Relaxed structures from a DFT study of H in place of O at the 180° domain wall on (010) in polar orthorhombic (Pca21) Hf0.5Zr0.5O2

They can include metastable forms and reference structures, such as a clean host or a free molecule. Learned potentials proposed many of the starting structures, and made any amorphous part.

The defect with the wall at one place (HHf36O143Zr36, charge +1), relaxed in r2SCAN+rVV10:
216
Lattice="5.0629 5.2509 0 -5.0629 5.2509 0 -0.0001 0.0004 45.5355" pbc="T T T"
O -1.254 4.101 0.002
O 3.809 4.101 0.001
O -3.781 6.322 0.014
O 1.283 6.322 0.015
Hf 0.064 2.564 1.212
Zr -2.422 5.349 1.24
Zr 2.641 5.349 1.24
Hf 0.064 7.815 1.212
O 1.785 1.96 2.235
O 1.785 7.211 2.235
O -0.743 0.826 2.278
O -0.743 6.077 2.278
O -0.832 3.489 2.782
O -3.365 4.547 2.834
O 1.698 4.547 2.834
O -0.832 8.74 2.782
Zr -2.536 2.807 3.884
Zr 2.527 2.807 3.883
Hf -0.006 5.144 3.904
Hf -0.006 10.395 3.904
O -1.245 1.471 4.898
O -3.792 6.486 4.895
O 1.271 6.487 4.895
O -1.245 6.722 4.898
O 1.27 3.869 5.25
O -1.245 4.085 5.248
O 3.818 4.085 5.248
O 1.27 9.12 5.249
Hf 0.008 2.508 6.251
Zr -2.522 5.446 6.257
Zr 2.541 5.446 6.257
Hf 0.008 7.759 6.251
O 1.812 1.982 7.244
O 1.812 7.233 7.244
O -0.709 0.772 7.271
O -0.709 6.023 7.271
O -0.706 3.396 7.93
O -0.706 8.646 7.93
O -3.248 4.609 7.957
O 1.815 4.609 7.957
Zr -2.521 2.822 8.934
Zr 2.542 2.822 8.934
Hf 0.009 5.134 8.942
Hf 0.009 10.385 8.942
O -1.248 1.462 9.954
O -3.796 6.496 9.953
O 1.267 6.496 9.952
O -1.248 6.713 9.954
O 1.274 3.861 10.305
O -1.242 4.1 10.302
O 3.821 4.1 10.302
O 1.274 9.112 10.305
Hf -0.008 2.522 11.29
Zr -2.537 5.434 11.309
Zr 2.526 5.434 11.309
Hf -0.008 7.773 11.29
O 1.687 1.918 12.372
O -0.844 6.125 12.425
O 4.219 6.125 12.425
O 1.687 7.169 12.372
O -0.744 3.459 12.919
O -0.744 8.709 12.919
O -3.279 4.585 12.962
O 1.784 4.585 12.962
Zr -2.42 2.729 13.95
Hf -4.996 5.195 13.979
Hf 0.067 5.195 13.979
Zr -2.42 7.98 13.95
O -1.266 1.485 15.208
O 1.289 3.703 15.186
O -1.226 4.187 15.221
O 3.837 4.187 15.222
O -3.819 6.406 15.236
O 1.244 6.406 15.236
O -1.266 6.736 15.208
O 1.289 8.954 15.187
Hf -0.034 2.705 16.395
Zr -2.603 5.16 16.416
Zr 2.46 5.16 16.415
Hf -0.034 7.956 16.396
O -1.766 3.302 17.444
O -1.767 8.552 17.444
O 0.76 4.455 17.481
O 0.761 9.706 17.482
O 0.804 1.806 18.022
O 0.803 7.058 18.022
O -1.726 5.952 18.069
O 3.338 5.954 18.067
Hf 0.009 0.128 19.088
Hf 0.008 5.376 19.089
Zr -2.526 7.712 19.07
Zr 2.538 7.713 19.07
O 1.257 3.804 20.109
O -1.259 4.026 20.11
O 3.804 4.027 20.107
O 1.258 9.061 20.111
O -1.281 1.399 20.469
O -3.831 6.438 20.475
O 1.233 6.44 20.47
O -1.282 6.648 20.474
Hf -0.009 2.763 21.44
Zr -2.543 5.075 21.442
Zr 2.52 5.076 21.437
Hf -0.012 8.021 21.43
O -1.826 3.284 22.452
O 0.688 4.508 22.467
O -1.828 8.535 22.452
O 0.691 9.755 22.483
O 0.68 1.889 23.169
O -1.854 5.899 23.19
O 3.222 5.9 23.174
O 0.674 7.14 23.15
Hf -0.019 0.151 24.14
Hf -0.017 5.406 24.122
Zr -2.545 7.698 24.125
Zr 2.497 7.69 24.114
O 1.239 3.843 25.12
O -1.262 4.003 25.142
O 3.788 4.017 25.15
O 1.247 9.086 25.153
O -1.304 1.395 25.511
O 1.219 6.442 25.53
O -1.29 6.642 25.529
O -3.851 6.48 25.583
Hf -0.045 2.807 26.411
Zr -2.549 5.075 26.499
Zr 2.516 5.071 26.489
Hf -0.019 8.018 26.485
O -1.81 3.289 27.5
O 0.702 4.428 27.539
O -4.373 4.543 27.529
O -1.836 8.534 27.503
H 0.68 1.881 28.155
O -1.867 5.924 28.214
O 3.279 5.924 28.184
O 0.681 7.11 28.171
Hf -0.055 0.064 29.23
Hf -0.028 5.373 29.197
Zr -2.493 7.704 29.23
Zr 2.506 7.679 29.19
O 1.217 3.774 30.154
O -1.301 4.01 30.17
O 3.769 3.993 30.179
O 1.215 9.027 30.182
O -3.827 6.425 30.435
O -1.277 1.369 30.547
O 1.237 6.406 30.541
O -1.271 6.629 30.568
Hf -0.034 2.756 31.55
Zr -2.564 5.056 31.561
Zr 2.494 5.056 31.59
Hf -0.006 7.987 31.582
O -1.847 3.266 32.511
O 0.676 4.494 32.538
O -1.838 8.512 32.514
O 0.673 9.754 32.53
O 0.717 1.846 33.183
O -1.815 5.891 33.238
O 3.245 5.898 33.246
O 0.714 7.105 33.224
Zr -2.531 7.674 34.249
Hf 0.001 0.127 34.258
Hf -0.002 5.374 34.265
Zr 2.536 7.681 34.261
O 1.242 3.804 35.2
O -1.274 3.995 35.207
O 3.791 3.995 35.202
O 1.243 9.059 35.202
O -1.249 1.366 35.594
O -3.8 6.437 35.585
O 1.265 6.436 35.597
O -1.252 6.615 35.593
Hf 0.002 2.755 36.6
Zr 2.533 5.05 36.607
Zr -2.534 5.053 36.61
Hf 0 8.005 36.598
O -1.823 3.261 37.555
O 0.7 4.495 37.582
O -1.823 8.51 37.555
O 0.698 9.747 37.581
O 0.712 1.861 38.258
O -1.811 5.893 38.287
O 3.252 5.894 38.285
O 0.707 7.115 38.261
Hf 0.004 0.123 39.293
Hf 0.005 5.375 39.293
Zr -2.528 7.684 39.289
Zr 2.534 7.684 39.288
O 1.25 3.797 40.267
O -1.264 4.008 40.266
O 3.798 4.008 40.266
O 1.25 9.049 40.267
O -1.248 1.387 40.628
O -3.795 6.417 40.626
O 1.268 6.416 40.626
O -1.248 6.638 40.629
Hf 0.02 2.738 41.639
Hf 0.021 7.989 41.639
Zr -2.513 5.072 41.658
Zr 2.55 5.072 41.659
O -1.709 3.317 42.672
O -4.243 4.413 42.72
O 0.819 4.413 42.719
O -1.709 8.568 42.672
O 0.765 1.814 43.253
O -1.764 5.913 43.293
O 3.3 5.914 43.292
O 0.765 7.065 43.253
Hf -0.032 0.068 44.332
Hf -0.032 5.318 44.333
Zr -2.604 7.777 44.31
Zr 2.458 7.777 44.31
O -1.232 1.553 45.511
O 1.255 3.774 45.503
O -1.232 6.804 45.511
O 1.255 9.026 45.503

The defect with the wall at one place (HHf36O143Zr36, charge +1), relaxed in r2SCAN+rVV10:
216
Lattice="5.0629 5.2509 0 -5.0629 5.2509 0 -0.0001 0.0004 45.5355" pbc="T T T"
O 1.216 3.763 0.01
O -1.293 4.096 0.039
O 3.769 4.096 0.038
O -3.893 6.313 0.021
O 1.17 6.313 0.022
O 1.216 9.014 0.01
Hf -0.022 2.545 1.192
Zr -2.515 5.34 1.213
Zr 2.548 5.34 1.214
Hf -0.02 7.796 1.194
O 1.707 1.945 2.247
O 1.71 7.198 2.245
O -0.819 6.048 2.285
O 4.244 6.048 2.283
O -0.857 3.443 2.821
O -0.857 8.695 2.821
O -3.391 4.547 2.868
O 1.671 4.547 2.867
Zr -2.59 2.787 3.868
Zr 2.472 2.788 3.866
Hf -0.063 5.124 3.887
Hf -0.06 10.378 3.885
O -1.312 1.444 4.915
O -3.857 6.472 4.917
O 1.203 6.471 4.907
O -1.315 6.697 4.915
O 1.231 3.846 5.274
O -1.286 4.066 5.27
O 3.778 4.066 5.266
O 1.23 9.101 5.273
Hf -0.045 2.484 6.241
Zr -2.575 5.424 6.241
Zr 2.49 5.421 6.236
Hf -0.049 7.742 6.23
O 1.754 7.208 7.248
O 1.75 1.95 7.285
O -0.757 6.008 7.284
O 4.303 6 7.288
O -0.743 3.37 7.946
O -3.272 4.605 7.987
O 1.786 4.593 7.977
O -0.732 8.626 7.95
Zr -2.574 2.79 8.902
Zr 2.516 2.807 8.931
Hf -0.018 5.111 8.915
Hf -0.021 10.363 8.941
O -1.295 1.44 9.931
O 1.227 6.462 9.955
O -1.291 6.682 9.954
O -3.834 6.479 10.054
O 1.254 3.826 10.344
O -1.268 4.052 10.313
O 3.799 4.071 10.321
O 1.252 9.082 10.313
Hf -0.085 2.504 11.258
Zr -2.527 5.37 11.273
Zr 2.511 5.426 11.302
Hf -0.027 7.736 11.297
O -0.712 0.777 12.308
H 1.746 1.989 12.304
O -0.801 6.034 12.342
O 1.78 7.21 12.303
O -0.741 3.39 12.965
O 1.761 4.532 12.982
O -3.288 4.644 12.988
O -0.77 8.647 12.968
Zr -2.562 2.82 14.004
Hf -0.037 5.123 14.008
Hf -0.033 10.383 13.998
Zr 2.527 2.863 14.078
O -3.809 6.539 14.911
O -1.274 1.448 14.967
O 1.247 6.498 14.962
O -1.265 6.704 14.986
O -1.288 4.074 15.346
O 1.221 9.145 15.345
O 1.231 3.901 15.377
O 3.762 4.061 15.351
Hf -0.033 2.501 16.359
Zr -2.559 5.457 16.364
Zr 2.502 5.465 16.381
Hf -0.014 7.743 16.368
O -0.706 0.747 17.326
O 1.804 1.997 17.293
O -0.717 5.998 17.341
O 1.81 7.25 17.31
O -0.734 3.384 18.023
O -3.275 4.613 18.045
O -0.735 8.636 18.021
O 1.789 4.615 18.059
Zr -2.571 2.829 19.062
Zr 2.49 2.823 19.051
Hf -0.042 5.122 19.062
Hf -0.041 10.372 19.058
O -1.286 1.439 20.001
O -3.833 6.51 19.998
O 1.229 6.511 20.003
O -1.288 6.692 20.006
O 1.211 3.885 20.399
O -1.306 4.062 20.397
O 3.757 4.061 20.393
O 1.21 9.141 20.398
Hf -0.043 2.494 21.397
Zr 2.489 5.448 21.405
Zr -2.575 5.452 21.407
Hf -0.044 7.746 21.396
O 1.781 1.988 22.355
O -0.74 6.004 22.382
O 4.324 6.002 22.38
O 1.783 7.24 22.354
O -0.747 3.383 23.062
O -3.289 4.608 23.089
O 1.774 4.608 23.089
O -0.748 8.635 23.062
Zr -2.576 2.816 24.086
Zr 2.487 2.817 24.087
Hf -0.046 5.125 24.091
Hf -0.046 10.375 24.091
O -1.293 1.45 25.067
O -3.841 6.493 25.067
O 1.222 6.493 25.066
O -1.293 6.701 25.068
O 1.208 3.861 25.43
O -1.309 4.083 25.427
O 3.754 4.083 25.427
O 1.207 9.112 25.43
Hf -0.063 2.51 26.436
Hf -0.063 7.761 26.437
Zr -2.592 5.427 26.456
Zr 2.471 5.428 26.456
O 1.665 1.93 27.473
O -0.863 6.088 27.521
O 4.2 6.087 27.521
O 1.666 7.181 27.473
O -0.804 3.434 28.054
O -3.339 4.586 28.093
O 1.724 4.586 28.093
O -0.804 8.685 28.054
Zr -2.499 2.723 29.107
Zr 2.564 2.723 29.107
Hf -0.008 5.181 29.13
Hf -0.009 10.432 29.13
O -1.299 1.474 30.305
O 1.194 3.695 30.312
O -3.853 6.398 30.338
O 1.21 6.398 30.338
O -1.299 6.725 30.305
O 1.193 8.946 30.312
O -1.321 4.177 30.35
O 3.742 4.177 30.35
Hf -0.105 2.685 31.545
Hf -0.105 7.937 31.545
Zr -2.681 5.15 31.572
Zr 2.381 5.15 31.572
O -1.827 3.289 32.571
O 0.702 4.424 32.613
O -1.827 8.54 32.571
O 0.702 9.675 32.613
O 0.786 1.762 33.119
O 0.786 7.013 33.119
O -1.744 5.951 33.172
O 3.319 5.951 33.172
Hf -0.038 0.105 34.236
Hf -0.038 5.356 34.236
Zr -2.571 7.693 34.217
Zr 2.492 7.693 34.216
O 1.202 3.779 35.234
O -1.314 4.013 35.232
O 3.749 4.013 35.232
O 1.202 9.03 35.234
O -1.316 1.38 35.586
O -3.864 6.415 35.584
O 1.199 6.415 35.584
O -1.316 6.631 35.586
Hf -0.053 2.741 36.584
Zr -2.586 5.054 36.59
Zr 2.477 5.054 36.59
Hf -0.053 7.992 36.584
O -1.857 3.268 37.581
O 0.665 4.476 37.608
O -1.857 8.518 37.581
O 0.665 9.727 37.608
O 0.659 1.854 38.266
O -1.862 5.89 38.293
O 3.201 5.89 38.292
O 0.659 7.105 38.266
Hf -0.056 0.115 39.275
Hf -0.056 5.366 39.275
Zr -2.59 7.678 39.267
Zr 2.473 7.678 39.267
O 1.202 3.787 40.291
O -1.313 4.004 40.289
O 3.75 4.004 40.289
O 1.202 9.038 40.291
O -1.324 1.389 40.641
O -3.87 6.399 40.638
O 1.193 6.399 40.638
O -1.324 6.64 40.641
Hf -0.041 2.727 41.623
Zr -2.574 5.066 41.642
Zr 2.489 5.066 41.642
Hf -0.041 7.978 41.623
O -1.732 3.335 42.711
O -1.732 8.586 42.711
O 0.799 4.372 42.764
O 0.8 9.622 42.765
O 0.693 1.788 43.253
O -1.835 5.917 43.297
O 3.228 5.917 43.296
O 0.693 7.039 43.253
Zr 2.366 2.521 44.282
Hf -0.12 5.304 44.312
Hf 4.942 5.304 44.311
Zr 2.365 7.772 44.282
O -1.346 1.548 45.522
O -1.346 6.799 45.523

The defect with the wall at one place (HHf36O143Zr36, charge +1), relaxed in r2SCAN+rVV10:
216
Lattice="5.0629 5.2509 0 -5.0629 5.2509 0 -0.0001 0.0004 45.5355" pbc="T T T"
O -1.253 4.105 0.013
O 3.81 4.104 0.013
O -3.807 6.326 0.015
O 1.256 6.326 0.016
Hf 0.046 2.566 1.201
Zr -2.441 5.353 1.227
Zr 2.622 5.353 1.227
Hf 0.047 7.816 1.201
O 1.772 1.966 2.235
O 1.772 7.217 2.235
O -0.756 0.824 2.276
O -0.756 6.075 2.276
O -0.827 3.481 2.793
O -3.36 4.558 2.844
O 1.702 4.559 2.844
O -0.827 8.732 2.793
Zr -2.544 2.81 3.874
Zr 2.519 2.81 3.874
Hf -0.015 5.147 3.894
Hf -0.015 10.398 3.894
O -1.259 1.471 4.9
O -3.806 6.492 4.898
O 1.257 6.492 4.898
O -1.259 6.722 4.901
O 1.266 3.872 5.253
O -1.249 4.089 5.253
O 3.814 4.089 5.253
O 1.266 9.123 5.253
Hf -0.002 2.511 6.241
Zr -2.531 5.448 6.247
Zr 2.532 5.448 6.247
Hf -0.002 7.763 6.241
O 1.8 1.983 7.248
O 1.801 7.234 7.248
O -0.721 0.778 7.275
O -0.722 6.029 7.275
O -0.709 3.397 7.932
O -0.709 8.648 7.933
O -3.251 4.615 7.959
O 1.812 4.614 7.959
Zr -2.524 2.826 8.923
Zr 2.539 2.826 8.923
Hf 0.006 5.137 8.931
Hf 0.006 10.388 8.932
O -1.257 1.467 9.959
O -3.804 6.499 9.958
O 1.258 6.499 9.957
O -1.257 6.717 9.961
O 1.276 3.86 10.307
O -1.241 4.109 10.302
O 3.822 4.109 10.303
O 1.276 9.112 10.307
Hf -0.014 2.527 11.28
Zr -2.542 5.437 11.301
Zr 2.52 5.438 11.3
Hf -0.012 7.778 11.281
O 1.659 1.906 12.388
O -0.871 6.147 12.445
O 4.193 6.145 12.441
O 1.664 7.16 12.384
O -0.749 3.473 12.911
O -0.746 8.725 12.913
O -3.281 4.583 12.96
O 1.781 4.581 12.957
Zr -2.412 2.729 13.935
Zr -2.409 7.98 13.932
Hf -4.99 5.204 13.967
Hf 0.071 5.198 13.967
O -1.279 1.491 15.215
O 1.303 3.695 15.183
O -1.212 4.188 15.222
O 3.851 4.19 15.22
O 1.23 6.404 15.242
O -1.282 6.74 15.22
O 1.303 8.953 15.188
O -3.836 6.399 15.258
Hf -0.028 2.704 16.391
Zr -2.598 5.157 16.407
Zr 2.465 5.162 16.4
Hf -0.034 7.962 16.381
O -1.76 3.305 17.449
O -1.762 8.555 17.449
O 0.76 4.46 17.471
O 0.765 9.706 17.492
O 0.792 1.817 18.046
O 0.79 7.061 18.019
O -1.745 5.949 18.079
O 3.333 5.95 18.06
Hf 0.003 0.133 19.09
Hf 0.006 5.385 19.07
Zr -2.525 7.719 19.066
Zr 2.516 7.713 19.052
O 1.248 3.818 20.092
O -1.251 4.025 20.115
O 3.797 4.041 20.122
O 1.257 9.063 20.125
O -1.3 1.411 20.446
O 1.221 6.427 20.468
O -3.85 6.463 20.526
O -1.286 6.657 20.468
Hf -0.041 2.797 21.374
Zr 2.518 5.078 21.449
Hf -0.015 8.011 21.445
Zr -2.544 5.08 21.458
O -1.794 3.293 22.467
O 0.718 4.422 22.505
O -4.356 4.536 22.496
O -1.82 8.539 22.469
H 0.702 1.876 23.109
O 3.303 5.932 23.133
O 0.703 7.1 23.121
O -1.849 5.93 23.167
Zr 2.514 7.68 24.147
Hf -0.046 0.059 24.189
Hf -0.021 5.369 24.154
Zr -2.488 7.705 24.187
O 1.223 3.771 25.117
O -1.295 4.012 25.133
O 3.774 3.994 25.141
O 1.221 9.023 25.144
O -3.821 6.422 25.394
O -1.272 1.368 25.507
O 1.242 6.404 25.5
O -1.267 6.63 25.525
Hf -0.031 2.754 26.509
Zr -2.56 5.055 26.52
Zr 2.498 5.055 26.548
Hf -0.002 7.985 26.541
O -1.844 3.264 27.473
O 0.68 4.492 27.5
O -1.834 8.51 27.475
O 0.677 9.753 27.49
O 0.72 1.844 28.144
O -1.812 5.889 28.199
O 3.247 5.896 28.207
O 0.717 7.103 28.185
Hf 0.004 0.125 29.217
Hf 0.001 5.373 29.224
Zr -2.528 7.672 29.207
Zr 2.539 7.679 29.22
O 1.245 3.804 30.16
O -1.27 3.991 30.166
O 3.794 3.991 30.16
O 1.246 9.059 30.16
O -3.799 6.437 30.547
O -1.247 1.362 30.556
O 1.266 6.437 30.559
O -1.251 6.611 30.555
Hf 0.002 2.755 31.558
Zr -2.534 5.049 31.567
Zr 2.533 5.046 31.564
Hf 0 8.005 31.555
O -1.833 3.253 32.508
O 0.69 4.5 32.534
O -1.833 8.503 32.508
O 0.688 9.752 32.533
O 0.705 1.865 33.224
O 0.7 7.119 33.227
O -1.818 5.886 33.253
O 3.245 5.887 33.252
Zr -2.522 7.675 34.249
Zr 2.54 7.676 34.248
Hf 0.01 0.128 34.254
Hf 0.01 5.379 34.253
O 1.257 3.81 35.206
O -1.259 3.99 35.204
O 3.803 3.99 35.205
O 1.257 9.062 35.206
O -1.246 1.363 35.599
O -3.793 6.438 35.598
O 1.27 6.438 35.599
O -1.246 6.613 35.6
Hf 0.009 2.755 36.589
Zr -2.523 5.05 36.598
Zr 2.54 5.05 36.598
Hf 0.009 8.006 36.589
O -1.816 3.261 37.557
O 0.705 4.494 37.585
O -1.816 8.512 37.558
O 0.706 9.745 37.585
O 0.706 1.866 38.264
O -1.815 5.89 38.291
O 3.248 5.89 38.291
O 0.706 7.117 38.264
Hf 0.003 0.124 39.284
Hf 0.003 5.375 39.284
Zr -2.53 7.683 39.279
Zr 2.533 7.683 39.279
O 1.253 3.798 40.271
O -1.262 4.007 40.27
O 3.801 4.007 40.27
O 1.253 9.049 40.272
O -1.255 1.389 40.632
O -3.802 6.415 40.629
O 1.261 6.415 40.629
O -1.255 6.64 40.632
Hf 0.017 2.738 41.629
Zr -2.516 5.072 41.649
Zr 2.547 5.072 41.649
Hf 0.018 7.989 41.629
O -1.702 3.324 42.681
O -4.235 4.404 42.731
O 0.828 4.404 42.731
O -1.702 8.575 42.681
O 0.753 1.81 43.252
O -1.775 5.915 43.293
O 3.288 5.915 43.293
O 0.753 7.061 43.252
Hf -0.047 0.068 44.322
Hf -0.047 5.319 44.322
Zr -2.622 7.78 44.297
Zr 2.44 7.78 44.296
O -1.258 1.557 45.511
O 1.256 3.779 45.513
O -1.258 6.808 45.511
O 1.256 9.03 45.514

The defect with the wall at one place (HHf36O143Zr36, charge +1), relaxed in r2SCAN+rVV10:
216
Lattice="5.0629 5.2509 0 -5.0629 5.2509 0 -0.0001 0.0004 45.5355" pbc="T T T"
O -1.258 4.106 0.015
O 3.805 4.106 0.015
O -3.811 6.328 0.016
O 1.252 6.328 0.016
Hf 0.04 2.569 1.2
Zr -2.444 5.358 1.227
Zr 2.619 5.358 1.227
Hf 0.04 7.82 1.2
O 1.77 1.975 2.231
O 1.77 7.226 2.231
O -0.759 0.829 2.273
O -0.759 6.08 2.273
O -0.831 3.485 2.795
O -3.365 4.567 2.845
O 1.698 4.567 2.845
O -0.831 8.736 2.795
Zr -2.553 2.818 3.873
Zr 2.51 2.818 3.873
Hf -0.023 5.152 3.894
Hf -0.023 10.403 3.895
O -1.267 1.476 4.896
O -3.814 6.502 4.894
O 1.248 6.502 4.894
O -1.267 6.727 4.896
O 1.257 3.884 5.255
O -1.258 4.093 5.254
O 3.805 4.093 5.254
O 1.257 9.135 5.255
Hf -0.01 2.517 6.239
Zr -2.539 5.459 6.244
Zr 2.524 5.459 6.244
Hf -0.01 7.768 6.239
O 1.806 2.001 7.235
O 1.806 7.252 7.235
O -0.715 0.777 7.262
O -0.715 6.028 7.262
O -0.712 3.399 7.939
O -0.712 8.65 7.94
O -3.255 4.632 7.966
O 1.808 4.632 7.966
Zr -2.546 2.844 8.924
Zr 2.517 2.844 8.924
Hf -0.015 5.14 8.934
Hf -0.015 10.391 8.934
O -1.277 1.459 9.929
O -3.824 6.53 9.928
O 1.239 6.53 9.929
O -1.277 6.71 9.931
O 1.254 3.901 10.319
O -1.263 4.089 10.317
O 3.801 4.088 10.318
O 1.254 9.153 10.319
Hf -0.019 2.519 11.271
Zr -2.549 5.47 11.275
Zr 2.514 5.47 11.277
Hf -0.018 7.771 11.272
O -0.726 0.789 12.311
O 1.792 2 12.286
O -0.73 6.043 12.313
O 1.796 7.253 12.283
O -0.703 3.405 12.981
O -3.246 4.64 13.01
O 1.819 4.638 13.009
O -0.7 8.655 12.986
Zr -2.53 2.85 13.955
Zr 2.534 2.844 13.955
Hf 0 5.151 13.964
Hf 0.004 10.405 13.965
O -1.268 1.484 14.995
O -3.813 6.517 15.009
O 1.244 6.523 14.995
O -1.271 6.733 15.007
O -1.246 4.132 15.342
O 3.82 4.126 15.346
O 1.274 3.877 15.35
O 1.276 9.132 15.36
Hf -0.021 2.542 16.313
Zr -2.549 5.455 16.347
Zr 2.518 5.459 16.325
Hf -0.023 7.798 16.307
O 1.643 7.173 17.419
O -0.876 0.915 17.475
O 1.635 1.925 17.455
O -0.891 6.193 17.501
O -0.77 3.512 17.927
O -3.281 4.625 18.03
O 1.786 4.6 17.991
O -0.732 8.764 17.958
Zr -2.427 2.755 18.944
Hf -5.009 5.235 19.028
Hf 0.081 5.205 18.989
Zr -2.375 8.006 18.953
O -1.286 1.516 20.181
O 1.297 3.675 20.209
O 1.3 8.937 20.237
O -1.18 4.178 20.27
O 3.842 4.211 20.285
O 1.218 6.375 20.291
O -1.297 6.749 20.257
O -3.883 6.378 20.416
Hf -0.062 2.69 21.384
Hf -0.032 7.944 21.436
Zr -2.575 5.133 21.461
Zr 2.432 5.148 21.477
O -1.724 3.308 22.506
O -1.73 8.562 22.529
O 0.801 4.343 22.563
O -4.253 4.464 22.56
H 0.857 1.802 23.026
O 3.488 6.013 23
O 0.864 6.973 22.996
O -1.729 5.981 23.09
Hf -0.008 5.33 24.141
Zr 2.535 7.688 24.122
Hf 5.032 5.271 24.176
Zr -2.485 7.715 24.17
O 1.217 3.73 25.144
O -1.299 4.024 25.142
O 3.763 4.01 25.154
O 1.219 8.968 25.157
O -3.815 6.379 25.367
O -1.277 1.368 25.475
O 1.24 6.367 25.464
O -1.266 6.636 25.499
Hf -0.04 2.73 26.513
Zr -2.564 5.048 26.522
Hf -0.007 7.962 26.542
Zr 2.489 5.049 26.552
O -1.834 3.256 27.479
O 0.686 4.47 27.51
O -1.823 8.505 27.484
O 0.687 9.732 27.495
O 0.74 1.821 28.131
O -1.793 5.886 28.187
O 3.268 5.893 28.196
O 0.74 7.077 28.17
Hf 0.009 0.11 29.214
Hf 0.005 5.358 29.223
Zr -2.525 7.663 29.205
Zr 2.543 7.668 29.219
O 1.247 3.789 30.162
O -1.269 3.983 30.167
O 3.795 3.983 30.162
O 1.247 9.043 30.161
O -3.797 6.424 30.543
O -1.245 1.352 30.553
O 1.269 6.424 30.556
O -1.249 6.602 30.552
Hf 0.003 2.744 31.558
Zr -2.533 5.039 31.567
Zr 2.535 5.036 31.565
Hf 0.002 7.994 31.555
O -1.83 3.244 32.508
O 0.692 4.49 32.535
O -1.83 8.494 32.509
O 0.69 9.742 32.534
O 0.709 1.854 33.223
O 0.704 7.109 33.226
O -1.815 5.878 33.251
O 3.248 5.879 33.25
Zr -2.521 7.667 34.249
Zr 2.541 7.667 34.248
Hf 0.011 0.119 34.253
Hf 0.012 5.371 34.252
O 1.257 3.802 35.206
O -1.259 3.983 35.204
O 3.804 3.983 35.204
O 1.257 9.054 35.206
O -1.246 1.355 35.598
O -3.793 6.43 35.597
O 1.27 6.43 35.598
O -1.246 6.606 35.599
Hf 0.009 2.748 36.588
Zr -2.522 5.043 36.598
Zr 2.54 5.043 36.598
Hf 0.009 7.999 36.589
O -1.815 3.255 37.557
O 0.705 4.488 37.584
O -1.815 8.506 37.557
O 0.705 9.739 37.584
O 0.706 1.86 38.263
O -1.815 5.885 38.29
O 3.248 5.885 38.29
O 0.706 7.111 38.263
Hf 0.002 0.119 39.283
Hf 0.002 5.37 39.283
Zr -2.531 7.678 39.278
Zr 2.532 7.678 39.278
O 1.251 3.794 40.27
O -1.264 4.003 40.27
O 3.799 4.003 40.27
O 1.252 9.045 40.27
O -1.257 1.385 40.631
O -3.804 6.411 40.628
O 1.259 6.411 40.628
O -1.257 6.636 40.631
Hf 0.015 2.735 41.628
Zr -2.518 5.069 41.649
Zr 2.545 5.069 41.649
Hf 0.015 7.986 41.628
O -1.705 3.32 42.679
O -4.239 4.401 42.73
O 0.824 4.401 42.73
O -1.705 8.571 42.679
O 0.75 1.807 43.251
O -1.779 5.912 43.293
O 3.284 5.912 43.293
O 0.75 7.058 43.251
Hf -0.05 0.067 44.322
Zr 2.434 2.529 44.295
Hf -0.05 5.318 44.322
Zr 2.434 7.78 44.295
O -1.262 1.559 45.508
O 1.25 3.781 45.51
O -1.262 6.81 45.508
O 1.25 9.032 45.51
